Relaxed structures from a DFT study of AlH2I adsorbed on Al/Sc-terminated Al3Sc(111)

They can include metastable forms and reference structures, such as a clean host or a free molecule. Learned potentials proposed many of the starting structures, and made any amorphous part.

A slab (Al49H2ISc16), relaxed in rev-vdW-DF2 with the first 32 atoms held:
68
Lattice="11.5808 0 0 -5.7904 10.0292 0 0 0 25" pbc="T T F"
Sc 0 0 6
Al 2.895 0 6
Sc 5.79 0 6
Al 8.686 0 6
Al -1.448 2.507 6
Al 1.448 2.507 6
Al 4.343 2.507 6
Al 7.238 2.507 6
Sc -2.895 5.015 6
Al 0 5.015 6
Sc 2.895 5.015 6
Al 5.79 5.015 6
Al -4.343 7.522 6
Al -1.448 7.522 6
Al 1.448 7.522 6
Al 4.343 7.522 6
Al 1.448 0.836 8.364
Al 4.343 0.836 8.364
Al 7.238 0.836 8.364
Al 10.133 0.836 8.364
Sc 0 3.343 8.364
Al 2.895 3.343 8.364
Sc 5.79 3.343 8.364
Al 8.686 3.343 8.364
Al -1.448 5.85 8.364
Al 1.448 5.85 8.364
Al 4.343 5.85 8.364
Al 7.238 5.85 8.364
Sc -2.895 8.358 8.364
Al 0 8.358 8.364
Sc 2.895 8.358 8.364
Al 5.79 8.358 8.364
Sc 2.885 1.66 10.713
Sc 8.683 1.675 10.729
Al 7.234 4.165 10.727
Sc -0.015 6.686 10.707
Al 4.331 9.205 10.732
Al -0.002 1.703 10.761
Al 5.787 1.704 10.764
Al -1.412 4.156 10.757
Al 1.435 4.175 10.788
Al 4.352 4.161 10.789
Al -2.9 6.708 10.755
Al 2.876 6.702 10.782
Sc 5.769 6.678 10.767
Al -4.311 9.161 10.792
Al -1.472 9.17 10.752
Al 1.478 9.179 10.766
Sc -2.876 5.005 13.039
Sc -0.001 10.027 13.047
Sc 0.013 0.009 13.092
Al 4.29 7.634 13.134
Al 2.938 0.053 13.223
Al -1.422 2.542 13.241
Al 1.421 2.541 13.202
Al 4.372 2.484 13.17
Al 5.878 4.928 13.181
Al -0.013 4.997 13.236
Sc 2.904 5.029 13.17
Al 7.203 7.445 13.224
Al -1.482 7.537 13.214
Al 1.423 7.559 13.188
Al 2.878 10.014 13.25
Al 7.233 2.51 13.264
H 11.547 0.023 15.123
Al -4.384 9.202 15.265
I 4.288 5.736 15.587
H -3.824 8.878 16.714

A slab (Al49H2ISc16), relaxed in rev-vdW-DF2 with the first 32 atoms held:
68
Lattice="11.5808 0 0 -5.7904 10.0292 0 0 0 25" pbc="T T F"
Sc 0 0 6
Al 2.895 0 6
Sc 5.79 0 6
Al 8.686 0 6
Al -1.448 2.507 6
Al 1.448 2.507 6
Al 4.343 2.507 6
Al 7.238 2.507 6
Sc -2.895 5.015 6
Al 0 5.015 6
Sc 2.895 5.015 6
Al 5.79 5.015 6
Al -4.343 7.522 6
Al -1.448 7.522 6
Al 1.448 7.522 6
Al 4.343 7.522 6
Al 1.448 0.836 8.364
Al 4.343 0.836 8.364
Al 7.238 0.836 8.364
Al 10.133 0.836 8.364
Sc 0 3.343 8.364
Al 2.895 3.343 8.364
Sc 5.79 3.343 8.364
Al 8.686 3.343 8.364
Al -1.448 5.85 8.364
Al 1.448 5.85 8.364
Al 4.343 5.85 8.364
Al 7.238 5.85 8.364
Sc -2.895 8.358 8.364
Al 0 8.358 8.364
Sc 2.895 8.358 8.364
Al 5.79 8.358 8.364
Sc 2.877 1.669 10.725
Al 5.767 1.693 10.749
Sc 8.684 1.676 10.722
Al 4.337 4.157 10.742
Sc 0.005 6.693 10.715
Sc 5.786 6.687 10.719
Al -4.334 9.198 10.731
Al -0.009 1.715 10.768
Al -1.446 4.188 10.775
Al 1.402 4.165 10.78
Al 7.199 4.165 10.802
Al -2.899 6.717 10.784
Al 2.896 6.72 10.774
Al -1.484 9.171 10.774
Al 1.473 9.183 10.759
Al 4.313 9.18 10.767
Sc 0.007 0.005 13.05
Sc 2.894 5.009 13.066
Sc 0.006 10.021 13.053
Al 7.249 2.405 13.173
Al -1.394 2.511 13.21
Al 4.359 2.503 13.235
Al 5.711 4.991 13.169
Sc 8.649 5.037 13.167
Al 4.346 7.529 13.235
Al -4.294 7.625 13.156
Al -1.418 7.556 13.246
Al 2.903 9.988 13.243
Al 1.431 2.523 13.271
Al 0.005 4.993 13.252
Al 1.476 7.534 13.266
Al -2.882 10.015 13.262
H 7.183 6.077 14.089
H -2.818 4.907 15.224
Al 7.386 3.941 15.283
I 6.329 3.605 17.508

A slab (Al49H2ISc16), relaxed in rev-vdW-DF2 with the first 32 atoms held:
68
Lattice="11.5808 0 0 -5.7904 10.0292 0 0 0 25" pbc="T T F"
Sc 0 0 6
Al 2.895 0 6
Sc 5.79 0 6
Al 8.686 0 6
Al -1.448 2.507 6
Al 1.448 2.507 6
Al 4.343 2.507 6
Al 7.238 2.507 6
Sc -2.895 5.015 6
Al 0 5.015 6
Sc 2.895 5.015 6
Al 5.79 5.015 6
Al -4.343 7.522 6
Al -1.448 7.522 6
Al 1.448 7.522 6
Al 4.343 7.522 6
Al 1.448 0.836 8.364
Al 4.343 0.836 8.364
Al 7.238 0.836 8.364
Al 10.133 0.836 8.364
Sc 0 3.343 8.364
Al 2.895 3.343 8.364
Sc 5.79 3.343 8.364
Al 8.686 3.343 8.364
Al -1.448 5.85 8.364
Al 1.448 5.85 8.364
Al 4.343 5.85 8.364
Al 7.238 5.85 8.364
Sc -2.895 8.358 8.364
Al 0 8.358 8.364
Sc 2.895 8.358 8.364
Al 5.79 8.358 8.364
Sc 2.899 1.661 10.71
Sc 8.684 1.677 10.718
Al -1.437 4.165 10.745
Al 2.906 6.68 10.749
Sc 5.783 6.678 10.726
Al 1.465 9.209 10.738
Al 0.002 1.703 10.773
Al 5.787 1.708 10.767
Al 1.437 4.168 10.794
Al 4.345 4.163 10.774
Al 7.21 4.163 10.761
Al -2.898 6.714 10.766
Sc 0.01 6.704 10.768
Al -4.311 9.167 10.769
Al -1.477 9.182 10.754
Al 4.307 9.178 10.768
Sc 8.691 4.997 13.065
Sc -0.008 10.02 13.053
Sc 5.794 10.016 13.052
Al 1.434 2.449 13.221
Al -1.427 2.502 13.245
Al 4.386 2.487 13.198
Al -0.001 4.918 13.161
Al 5.845 4.941 13.168
Sc 2.909 4.992 13.19
Al -1.524 7.525 13.167
Al 1.51 7.568 13.222
Al 4.328 7.577 13.159
Al 2.892 10.023 13.22
Al 7.229 2.498 13.271
Al 7.239 7.519 13.278
Al -2.906 9.987 13.254
H 1.048 7.628 14.963
Al 0.951 5.942 15.408
I 3.44 5.264 16.115
H 0.049 5.798 16.709

A slab (Al49H2ISc16), relaxed in rev-vdW-DF2 with the first 32 atoms held:
68
Lattice="11.5808 0 0 -5.7904 10.0292 0 0 0 25" pbc="T T F"
Sc 0 0 6
Al 2.895 0 6
Sc 5.79 0 6
Al 8.686 0 6
Al -1.448 2.507 6
Al 1.448 2.507 6
Al 4.343 2.507 6
Al 7.238 2.507 6
Sc -2.895 5.015 6
Al 0 5.015 6
Sc 2.895 5.015 6
Al 5.79 5.015 6
Al -4.343 7.522 6
Al -1.448 7.522 6
Al 1.448 7.522 6
Al 4.343 7.522 6
Al 1.448 0.836 8.364
Al 4.343 0.836 8.364
Al 7.238 0.836 8.364
Al 10.133 0.836 8.364
Sc 0 3.343 8.364
Al 2.895 3.343 8.364
Sc 5.79 3.343 8.364
Al 8.686 3.343 8.364
Al -1.448 5.85 8.364
Al 1.448 5.85 8.364
Al 4.343 5.85 8.364
Al 7.238 5.85 8.364
Sc -2.895 8.358 8.364
Al 0 8.358 8.364
Sc 2.895 8.358 8.364
Al 5.79 8.358 8.364
Sc 2.893 1.664 10.722
Sc 8.675 1.681 10.73
Al -1.465 4.166 10.716
Sc 0 6.688 10.725
Sc 5.786 6.689 10.729
Al 1.467 9.195 10.749
Al -0.018 1.695 10.76
Al 5.786 1.704 10.762
Al 1.418 4.159 10.812
Al 4.328 4.184 10.769
Al 7.189 4.163 10.765
Al -2.897 6.725 10.771
Al 2.892 6.699 10.772
Al -4.322 9.177 10.765
Al -1.48 9.173 10.776
Al 4.302 9.176 10.773
Sc 8.68 5.006 13.048
Sc 5.799 0.004 13.058
Al 4.419 2.502 13.144
Al -0.103 5.02 13.089
Al 1.492 7.623 13.143
Sc 5.79 10.013 13.057
Al 1.497 2.393 13.196
Al -1.405 2.525 13.232
Sc 2.863 5.023 13.206
Al 5.824 4.97 13.185
Al 4.325 7.575 13.212
Al -2.898 9.969 13.249
Al 8.692 0.003 13.266
Al 7.226 2.517 13.277
Al -4.327 7.527 13.279
Al -1.454 7.521 13.255
H 1.164 5.434 14.376
Al 1.373 3.848 15.359
I 3.65 4.962 16.201
H 0.33 3.746 16.546

A slab (Al49H2ISc16), relaxed in rev-vdW-DF2 with the first 32 atoms held:
68
Lattice="11.5808 0 0 -5.7904 10.0292 0 0 0 25" pbc="T T F"
Sc 0 0 6
Al 2.895 0 6
Sc 5.79 0 6
Al 8.686 0 6
Al -1.448 2.507 6
Al 1.448 2.507 6
Al 4.343 2.507 6
Al 7.238 2.507 6
Sc -2.895 5.015 6
Al 0 5.015 6
Sc 2.895 5.015 6
Al 5.79 5.015 6
Al -4.343 7.522 6
Al -1.448 7.522 6
Al 1.448 7.522 6
Al 4.343 7.522 6
Al 1.448 0.836 8.364
Al 4.343 0.836 8.364
Al 7.238 0.836 8.364
Al 10.133 0.836 8.364
Sc 0 3.343 8.364
Al 2.895 3.343 8.364
Sc 5.79 3.343 8.364
Al 8.686 3.343 8.364
Al -1.448 5.85 8.364
Al 1.448 5.85 8.364
Al 4.343 5.85 8.364
Al 7.238 5.85 8.364
Sc -2.895 8.358 8.364
Al 0 8.358 8.364
Sc 2.895 8.358 8.364
Al 5.79 8.358 8.364
Sc 2.895 1.669 10.716
Sc 8.687 1.683 10.739
Al 1.449 4.161 10.734
Sc 5.783 6.689 10.724
Al 0.011 1.697 10.753
Al 5.787 1.7 10.768
Al -1.438 4.163 10.751
Al 4.374 4.162 10.752
Al 7.194 4.166 10.753
Al -2.901 6.713 10.754
Sc -0.008 6.667 10.787
Al 2.889 6.723 10.761
Al -4.317 9.175 10.765
Al -1.475 9.177 10.77
Al 1.471 9.177 10.774
Al 4.312 9.185 10.771
Sc 2.918 5.023 13.034
Sc 0.001 0.01 13.055
Sc 5.786 0.009 13.068
Sc 8.663 5.023 13.059
Al -1.446 2.503 13.166
Al 1.443 2.526 13.195
Al 4.358 2.53 13.247
Al 7.185 2.52 13.237
Al 5.778 4.986 13.234
Al -4.339 7.566 13.232
Al -1.507 7.583 13.197
Al 1.507 7.563 13.249
Al 0.074 5.04 13.307
Al 4.338 7.545 13.263
Al -2.911 10.018 13.252
Al 2.894 10.019 13.257
H -0.081 5.069 15.095
H -2.774 5.216 15.104
Al -1.533 4.123 15.306
I -1.319 2.916 17.484
